Relaxed point defects in Bi2Ge3O9 (P63/m)

Each is one defect in a periodic cell, named by the atoms that it adds and removes. Nearby atoms may have rearranged, and its site needn't be the most stable one. Unless it was free, the lattice is the bulk crystal's, which may come from another functional.

Os in place of one Bi atom (Bi11Ge18O54Os, charge -1), loosely relaxed in HSE06:
84
Lattice="0 0 9.9035 10.5022 6.0635 0 0 12.1269 0" pbc="T T T"
Os 0.241 4.176 0.097
Bi 3.486 10.091 0.238
Bi 6.927 4.088 0.349
O 2.312 3.919 0.759
O 6.055 6.429 0.942
O 2.027 7.839 0.863
O 9.979 12.104 0.912
O 2.336 12.781 0.995
O 6.228 9.311 1.243
O 4.845 14.393 1.195
O 10.265 9.275 1.615
O 8.664 17.014 1.614
O 9.896 14.439 1.683
O 7.412 13.739 2.041
Ge 9.167 7.893 2.139
O 1.092 10.627 2.175
O 5.317 11.685 2.191
Ge 8.929 12.769 2.27
Ge 2.858 4.326 2.402
Ge 5.684 13.408 2.358
Ge 9.913 16.109 2.382
O 4.546 4.845 2.541
Ge 5.248 6.485 2.496
Ge 6.556 10.43 2.538
Ge 1.525 12.349 2.476
Ge 2.245 7.403 2.556
O 8.14 11.147 2.593
O 4 7.711 2.698
O 1.859 5.712 2.88
O 10.47 6.941 2.933
O 2.47 3.09 3.554
O 8.536 8.559 3.697
O 6.332 6.551 3.859
O 1.66 8.376 3.875
O 2.628 12.362 3.868
O 9.637 12.777 3.892
O 5.342 13.992 3.975
O 6.003 9.764 4.074
O 9.53 15.833 4.085
Bi 10.273 10.223 4.615
Bi 3.548 10.123 4.721
Bi 7.088 16.177 4.709
Bi 3.478 14.011 5.01
Bi 6.989 8.172 5.139
Bi 10.463 14.239 5.21
O 0.723 5.729 5.817
O 0.79 2.73 5.941
O 5.297 3.91 5.888
O 7.787 5.628 5.961
O 4.544 8.648 5.976
O 4.361 11.689 5.997
O 1.86 10.05 6.07
O 8.714 10.091 6.088
O 8.006 14.751 6.056
O 2.987 4.422 7.157
Ge 1.749 5.65 7.208
Ge 0.428 1.877 7.408
Ge 4.754 4.673 7.36
O 5.12 6.402 7.417
O 2.369 7.309 7.389
Ge 4.066 7.823 7.438
O 1.585 12.635 7.448
O 10.032 16.646 7.43
Ge 8.685 5.646 7.455
Ge 1.283 10.883 7.483
Ge 5.253 11.731 7.506
O 5.912 13.38 7.543
O 9.276 7.336 7.558
Ge 8.331 10.841 7.634
O 8.715 12.569 7.602
Ge 7.581 13.955 7.56
O 6.571 10.569 7.7
O 0.808 5.573 8.694
O 5.131 3.855 8.835
O 0.955 2.717 8.881
O 7.675 5.592 8.875
O 4.47 8.709 8.876
O 4.181 11.706 8.893
O 1.726 10.045 8.957
O 8.06 14.81 8.999
O 8.941 10.061 9.087
Bi 3.294 2.11 9.639
Bi 0.213 7.722 9.645
Bi 7.267 7.929 9.881

Os in place of one Bi atom (Bi11Ge18O54Os, charge -2, atomic moments summing to 1 μB), loosely relaxed in HSE06:
84
Lattice="0 0 9.9035 10.5022 6.0635 0 0 12.1269 0" pbc="T T T"
Os 0.157 4.122 0.048
Bi 7.523 8.054 0.047
Bi 3.462 10.1 0.23
Bi 6.894 4.198 0.35
O 2.258 3.768 0.88
O 6.058 6.483 0.89
O 2.033 7.871 0.887
O 9.88 12.073 0.895
O 2.392 12.684 0.987
O 9.549 8.929 1.07
O 6.279 9.38 1.184
O 4.826 14.418 1.257
O 9.945 14.406 1.722
O 8.721 17.013 1.674
O 7.433 13.752 2.072
O 5.345 11.714 2.204
Ge 9.09 7.624 2.29
O 1.106 10.647 2.267
Ge 8.938 12.763 2.298
Ge 2.906 4.313 2.429
Ge 5.705 13.435 2.391
Ge 9.943 16.063 2.426
O 4.582 4.876 2.531
Ge 5.292 6.522 2.452
Ge 6.575 10.445 2.529
Ge 1.601 12.359 2.511
Ge 2.272 7.404 2.569
O 4.022 7.728 2.711
O 8.154 11.152 2.691
O 1.89 5.709 2.869
O 0.186 1.109 3.008
O 2.549 3.138 3.652
O 6.369 6.583 3.831
O 8.638 8.509 3.838
O 1.666 8.35 3.901
O 2.745 12.378 3.865
O 9.671 12.762 3.911
O 6.002 9.733 4.034
O 5.4 14.013 4.021
O 9.537 15.804 4.127
Bi 10.251 10.169 4.59
Bi 3.557 10.123 4.699
Bi 7.081 16.164 4.708
Bi 3.535 14.022 5.071
Bi 6.987 8.19 5.174
Bi 10.469 14.2 5.251
O 0.758 2.694 5.908
O 5.32 3.877 5.936
O 4.556 8.669 5.95
O 8.585 10.17 5.922
O 0.55 5.648 5.998
O 7.765 5.62 5.96
O 4.366 11.704 5.967
O 7.992 14.743 6.044
O 1.898 10.032 6.088
O 2.98 4.434 7.094
O 2.347 7.318 7.245
Ge 1.722 5.644 7.271
Ge 0.438 1.867 7.396
Ge 4.733 4.695 7.363
Ge 8.69 5.639 7.436
O 5.097 6.422 7.372
Ge 4.034 7.839 7.393
O 1.591 12.618 7.419
O 10.034 16.634 7.37
O 9.285 7.325 7.511
Ge 1.283 10.873 7.478
Ge 8.299 10.89 7.5
Ge 5.224 11.749 7.493
O 6.544 10.599 7.645
O 8.684 12.616 7.6
O 5.871 13.406 7.558
Ge 7.539 13.994 7.566
O 4.394 8.736 8.83
O 8.946 10.029 8.85
O 0.987 2.689 8.858
O 5.099 3.937 8.876
O 1.086 5.64 8.908
O 7.724 5.618 8.879
O 4.149 11.706 8.871
O 1.676 10.069 8.985
O 7.991 14.873 8.99
Bi 3.258 2.113 9.684
Bi 0.23 7.645 9.656

Os in place of one Bi atom (Bi11Ge18O54Os, charge -3), loosely relaxed in HSE06:
84
Lattice="0 0 9.9035 10.5022 6.0635 0 0 12.1269 0" pbc="T T T"
Bi 7.618 8.162 0.007
Os 0.127 4.157 0.058
Bi 3.487 10.088 0.221
Bi 6.884 4.226 0.361
O 2.278 3.797 0.854
O 6.084 6.46 0.903
O 2.023 7.92 0.89
O 9.839 12.106 0.888
O 9.537 8.773 1.013
O 2.396 12.686 0.991
O 6.288 9.45 1.117
O 4.814 14.43 1.261
O 8.726 16.98 1.665
O 9.946 14.401 1.764
O 7.421 13.766 2.134
O 5.329 11.727 2.236
Ge 9.047 7.574 2.324
O 1.105 10.645 2.266
Ge 8.933 12.771 2.315
Ge 2.899 4.319 2.418
Ge 5.308 6.512 2.45
Ge 5.684 13.456 2.403
Ge 9.946 16.057 2.443
Ge 6.572 10.462 2.505
Ge 1.583 12.364 2.499
O 4.576 4.874 2.566
Ge 2.284 7.415 2.552
O 4.036 7.733 2.679
O 8.149 11.158 2.715
O 1.898 5.725 2.861
O 0.176 1.097 3.031
O 2.518 3.153 3.649
O 6.346 6.58 3.862
O 1.687 8.345 3.904
O 8.685 8.515 3.895
O 2.726 12.374 3.86
O 9.662 12.769 3.934
O 6.014 9.707 3.997
O 5.365 14.016 4.039
O 9.553 15.82 4.15
Bi 10.287 10.127 4.613
Bi 3.548 10.119 4.659
Bi 7.078 16.173 4.71
Bi 3.49 14.015 5.064
Bi 6.999 8.197 5.177
Bi 10.487 14.193 5.253
O 0.815 2.667 5.92
O 5.322 3.905 5.939
O 7.809 5.629 5.934
O 4.555 8.695 5.934
O 4.322 11.71 5.939
O 0.553 5.63 6.032
O 1.882 10.012 6.039
O 8.668 10.089 6.014
O 7.995 14.766 6.06
O 2.969 4.445 7.141
O 2.358 7.328 7.185
Ge 1.711 5.661 7.316
O 5.103 6.433 7.34
O 1.64 12.582 7.341
Ge 0.494 1.838 7.414
Ge 4.727 4.709 7.37
Ge 8.711 5.637 7.427
Ge 4.038 7.846 7.368
Ge 1.304 10.85 7.448
O 10.052 16.622 7.383
O 9.324 7.316 7.5
O 6.515 10.586 7.517
Ge 8.277 10.874 7.532
Ge 5.206 11.752 7.452
O 5.86 13.405 7.496
O 8.666 12.601 7.564
Ge 7.531 13.988 7.565
O 7.725 5.588 8.846
O 4.393 8.72 8.818
O 0.988 2.575 8.913
O 5.098 3.951 8.876
O 4.174 11.688 8.855
O 1.106 5.722 8.958
O 1.72 10.062 8.951
O 8.779 10.124 9.012
O 7.961 14.826 9.014
Bi 3.206 2.138 9.675
Bi 0.201 7.658 9.664
